Relaxed structures: P42/nmc ZrO2(101) on Cmcm BaPdS2(110)

3 cells of ZrO2(101) on 2 of BaPdS2(110), with [10-1] along [1-10]; the film is strained by +3.9% and −0.1% in the plane and −1.9% along its normal. The learned potential PET-MAD placed the film on the substrate, for up to three pairs of terminations. DFT then relaxed up to 6 Å on each side of the interface, with the rest of the substrate held and the rest of the film rigid, and the same atoms of each slab alone.

The interface (16 Ba, 84 O, 16 Pd, 32 S and 42 Zr atoms), relaxed in r2SCAN+rVV10:
190
Lattice="0 6.3187 0 -11.2096 0 0 0 0 56" pbc="T T F"
S -7.006 4.353 6.857
S -1.401 4.353 6.857
Ba -7.003 1.13 7.067
Ba -1.399 1.13 7.067
S -9.805 6.271 7.888
S -4.2 6.271 7.888
Pd -11.199 4.503 8.734
Pd -8.411 4.508 8.738
Pd -5.594 4.503 8.734
Pd -2.806 4.508 8.738
S -7.004 2.796 9.606
S -1.399 2.796 9.606
S -9.807 4.587 10.686
S -4.202 4.587 10.686
Ba -9.806 1.384 10.79
Ba -4.201 1.384 10.79
Ba -7.006 4.122 12.494
Ba -1.401 4.122 12.494
S -7.006 0.945 12.584
S -1.401 0.945 12.584
S -9.808 2.681 13.687
S -4.204 2.681 13.687
Pd -8.407 0.95 14.493
Pd -5.605 0.95 14.493
Pd -2.802 0.95 14.493
Pd 0 0.95 14.493
S -7.006 5.538 15.3
S -1.401 5.538 15.3
S -9.808 0.955 16.403
S -4.204 0.955 16.403
Ba -9.808 4.097 16.493
Ba -4.204 4.097 16.493
Ba -7.006 0.487 18.214
Ba -1.401 0.487 18.214
S -7.006 3.629 18.304
S -1.401 3.629 18.304
S -9.808 5.365 19.407
S -4.204 5.365 19.407
Pd -8.407 3.634 20.213
Pd -5.605 3.634 20.213
Pd -2.802 3.634 20.213
Pd 0 3.634 20.213
S -7.006 1.904 21.02
S -1.401 1.904 21.02
S -9.808 3.639 22.123
S -4.204 3.639 22.123
Ba -9.808 0.463 22.213
Ba -4.204 0.463 22.213
Ba -1.381 3.208 23.929
S -1.412 0.017 24.025
Ba -7.039 3.184 23.984
S -7.018 6.303 24.156
S -4.253 1.692 25.019
S -9.79 1.811 25.086
Pd -2.8 0.073 25.964
Pd -0.03 0.162 25.96
Pd -8.426 0.135 26.073
Pd -5.614 0.06 26.082
S -1.39 4.697 26.797
S -7.046 4.767 27.028
Ba -4.207 3.391 27.453
Ba -9.824 3.446 27.701
S -4.112 0.172 27.923
S -9.917 0.281 27.889
O -8.128 2.829 29.82
O -0.379 2.76 29.858
O -4.238 2.922 29.98
O -1.853 5.587 30.32
O -5.653 5.525 30.424
O -9.419 5.39 30.452
Zr -9.265 1.38 30.822
Zr -7.516 4.568 30.795
Zr -3.718 4.728 30.8
Zr -5.492 1.38 30.91
Zr -1.688 1.417 30.896
Zr -0.089 4.54 30.898
O -7.477 0.649 31.378
O -3.675 0.684 31.43
O -11.169 0.633 31.482
O -2.106 3.303 31.709
O -9.791 3.145 31.802
O -6.14 3.161 31.75
O -4.037 4.747 32.788
O -7.782 4.753 32.825
O -0.286 4.757 32.905
O -5.592 1.077 33.107
O -1.848 1.125 33.143
O -9.309 1.1 33.185
Zr -11.129 0.304 33.709
Zr -7.442 0.273 33.687
Zr -3.684 0.287 33.699
Zr -5.661 3.402 33.733
Zr -9.365 3.392 33.757
Zr -1.891 3.396 33.758
O -7.523 2.571 34.307
O -3.808 2.563 34.264
O -0.064 2.566 34.314
O -9.559 5.27 34.604
O -5.827 5.263 34.586
O -2.153 5.258 34.594
O -7.588 0.386 35.756
O -3.852 0.386 35.756
O -0.115 0.386 35.756
O -9.457 3.108 36.052
O -5.72 3.108 36.052
O -1.984 3.108 36.052
Zr -7.589 2.272 36.599
Zr -3.852 2.272 36.599
Zr -0.116 2.272 36.599
Zr -9.457 5.415 36.643
Zr -5.721 5.415 36.643
Zr -1.984 5.415 36.643
O -7.589 4.58 37.19
O -3.852 4.58 37.19
O -0.116 4.58 37.19
O -9.457 0.983 37.486
O -5.72 0.983 37.486
O -1.984 0.983 37.486
O -7.588 2.429 38.657
O -3.852 2.429 38.657
O -0.115 2.429 38.657
O -9.457 5.152 38.953
O -5.72 5.152 38.953
O -1.984 5.152 38.953
Zr -9.457 1.14 39.544
Zr -5.721 1.14 39.544
Zr -1.984 1.14 39.544
Zr -7.589 4.316 39.5
Zr -3.852 4.316 39.5
Zr -0.116 4.316 39.5
O -7.589 0.304 40.091
O -3.852 0.304 40.091
O -0.116 0.304 40.091
O -9.457 3.027 40.387
O -5.72 3.027 40.387
O -1.984 3.027 40.387
O -7.588 4.472 41.558
O -3.852 4.472 41.558
O -0.115 4.472 41.558
O -9.457 0.876 41.854
O -5.72 0.876 41.854
O -1.984 0.876 41.854
Zr -7.589 0.041 42.401
Zr -3.852 0.041 42.401
Zr -0.116 0.041 42.401
Zr -9.457 3.183 42.445
Zr -5.721 3.183 42.445
Zr -1.984 3.183 42.445
O -7.589 2.348 42.992
O -3.852 2.348 42.992
O -0.116 2.348 42.992
O -9.457 5.07 43.288
O -5.72 5.07 43.288
O -1.984 5.07 43.288
O -7.726 0.197 44.447
O -3.99 0.197 44.447
O -0.253 0.197 44.447
O -9.393 2.884 44.746
O -5.657 2.884 44.746
O -1.92 2.884 44.746
Zr -7.486 2.06 45.29
Zr -3.75 2.06 45.29
Zr -0.013 2.06 45.29
Zr -9.283 5.186 45.355
Zr -5.547 5.186 45.355
Zr -1.81 5.186 45.355
O -11.184 4.349 45.889
O -7.447 4.349 45.889
O -3.711 4.349 45.889
O -9.666 0.704 46.234
O -5.93 0.704 46.234
O -2.193 0.704 46.234
O -7.862 2.22 47.291
O -4.125 2.22 47.291
O -0.389 2.22 47.291
O -9.303 4.825 47.58
O -5.566 4.825 47.58
O -1.83 4.825 47.58
Zr -11.073 4.058 48.119
Zr -7.337 4.058 48.119
Zr -3.6 4.058 48.119
Zr -9.402 0.909 48.254
Zr -5.666 0.909 48.254
Zr -1.929 0.909 48.254
O -7.521 6.258 48.795
O -3.784 6.258 48.795
O -0.048 6.258 48.795
O -9.823 2.703 49.114
O -6.087 2.703 49.114
O -2.35 2.703 49.114

The strained slab of P42/nmc ZrO2(101) alone (84 O and 42 Zr atoms), relaxed in r2SCAN+rVV10:
126
Lattice="0 6.3187 0 -11.2096 0 0 0 0 33.6" pbc="T T F"
O -7.966 2.771 7.224
O -4.227 2.772 7.229
O -0.487 2.768 7.225
O -9.396 5.526 7.54
O -5.657 5.526 7.541
O -1.92 5.527 7.539
Zr -7.535 4.558 8.077
Zr -3.795 4.561 8.076
Zr -0.061 4.557 8.077
Zr -9.219 1.408 8.21
Zr -5.482 1.407 8.212
Zr -1.744 1.408 8.212
O -11.179 0.636 8.744
O -7.443 0.635 8.741
O -3.705 0.635 8.742
O -9.732 3.254 9.037
O -6.003 3.251 9.038
O -2.256 3.255 9.036
O -7.796 4.759 10.099
O -4.059 4.757 10.097
O -0.321 4.758 10.099
O -9.325 1.125 10.428
O -5.589 1.124 10.427
O -1.853 1.124 10.428
Zr -11.163 0.283 10.969
Zr -7.428 0.283 10.969
Zr -3.691 0.282 10.969
Zr -9.368 3.412 11.037
Zr -5.632 3.411 11.036
Zr -1.895 3.411 11.037
O -7.534 2.583 11.576
O -3.797 2.582 11.575
O -0.061 2.582 11.576
O -9.585 5.284 11.87
O -5.848 5.283 11.869
O -2.114 5.282 11.869
O -7.592 0.4 13.035
O -3.855 0.4 13.035
O -0.119 0.4 13.035
O -9.46 3.122 13.331
O -5.724 3.122 13.331
O -1.988 3.122 13.331
Zr -7.592 2.287 13.878
Zr -3.856 2.287 13.878
Zr -0.119 2.287 13.878
Zr -9.461 5.429 13.922
Zr -5.724 5.429 13.922
Zr -1.988 5.429 13.922
O -7.592 4.594 14.469
O -3.856 4.594 14.469
O -0.119 4.594 14.469
O -9.46 0.997 14.765
O -5.724 0.997 14.765
O -1.987 0.997 14.765
O -7.592 2.443 15.936
O -3.855 2.443 15.936
O -0.119 2.443 15.936
O -9.46 5.166 16.232
O -5.724 5.166 16.232
O -1.988 5.166 16.232
Zr -9.461 1.154 16.823
Zr -5.724 1.154 16.823
Zr -1.988 1.154 16.823
Zr -7.592 4.33 16.779
Zr -3.856 4.33 16.779
Zr -0.119 4.33 16.779
O -7.592 0.319 17.37
O -3.856 0.319 17.37
O -0.119 0.319 17.37
O -9.46 3.041 17.666
O -5.724 3.041 17.666
O -1.987 3.041 17.666
O -7.592 4.487 18.837
O -3.855 4.487 18.837
O -0.119 4.487 18.837
O -9.46 0.891 19.133
O -5.724 0.891 19.133
O -1.988 0.891 19.133
Zr -7.592 0.055 19.68
Zr -3.856 0.055 19.68
Zr -0.119 0.055 19.68
Zr -9.461 3.198 19.724
Zr -5.724 3.198 19.724
Zr -1.988 3.198 19.724
O -7.592 2.362 20.271
O -3.856 2.362 20.271
O -0.119 2.362 20.271
O -9.46 5.084 20.567
O -5.724 5.084 20.567
O -1.987 5.084 20.567
O -7.73 0.211 21.727
O -3.993 0.211 21.727
O -0.257 0.211 21.727
O -9.397 2.898 22.026
O -5.66 2.898 22.026
O -1.924 2.898 22.026
Zr -7.49 2.074 22.569
Zr -3.753 2.074 22.569
Zr -0.017 2.074 22.569
Zr -9.287 5.2 22.634
Zr -5.55 5.2 22.634
Zr -1.814 5.2 22.634
O -11.188 4.363 23.168
O -7.451 4.363 23.168
O -3.714 4.363 23.168
O -9.67 0.718 23.513
O -5.933 0.718 23.513
O -2.197 0.718 23.513
O -7.865 2.234 24.57
O -4.129 2.234 24.57
O -0.392 2.234 24.57
O -9.306 4.839 24.859
O -5.57 4.839 24.859
O -1.833 4.839 24.859
Zr -11.077 4.072 25.398
Zr -7.34 4.072 25.398
Zr -3.604 4.072 25.398
Zr -9.406 0.923 25.534
Zr -5.67 0.923 25.534
Zr -1.933 0.923 25.534
O -7.524 6.273 26.074
O -3.788 6.273 26.074
O -0.051 6.273 26.074
O -9.827 2.717 26.393
O -6.09 2.717 26.393
O -2.354 2.717 26.393
